Relaxed structures: Ag2Al2STe3

The S and Te atoms of Ag2Al2STe3 were arranged in different patterns on the sites that they share. All patterns used one cell of 16 atoms with 8 of these sites, and the atoms and the lattice relaxed.

Ag2Al2STe3 (Pc), P1 order with 42% unlike pairs, relaxed in PBEsol (VASP):
{"group": "Pc", "cell": {"a": 7.183, "b": 8.669, "c": 7.341, "beta": 106.75}, "sites": [["Ag", "2a", 0.4674, 0.106, 0.2063], ["Ag", "2a", 0.9881, 0.3711, 0.2497], ["Al", "2a", 0.0178, 0.1266, 0.7479], ["Al", "2a", 0.4791, 0.3561, 0.7486], ["S", "2a", 0.3511, 0.1366, 0.8439], ["Te", "2a", 0.3817, 0.3779, 0.3735], ["Te", "2a", 0.859, 0.3634, 0.8646], ["Te", "2a", 0.8694, 0.1081, 0.379]]}

Ag2Al2STe3 (Pc), P1 order with 42% unlike pairs, relaxed in r2SCAN (VASP):
{"group": "Pc", "cell": {"a": 7.205, "b": 8.796, "c": 7.378, "beta": 105.83}, "sites": [["Ag", "2a", 0.4718, 0.1074, 0.21], ["Ag", "2a", 0.9849, 0.3717, 0.2473], ["Al", "2a", 0.0186, 0.1277, 0.7482], ["Al", "2a", 0.4776, 0.3577, 0.7474], ["S", "2a", 0.3478, 0.1425, 0.8407], ["Te", "2a", 0.3815, 0.3813, 0.376], ["Te", "2a", 0.8547, 0.3606, 0.8607], ["Te", "2a", 0.8766, 0.1054, 0.3833]]}
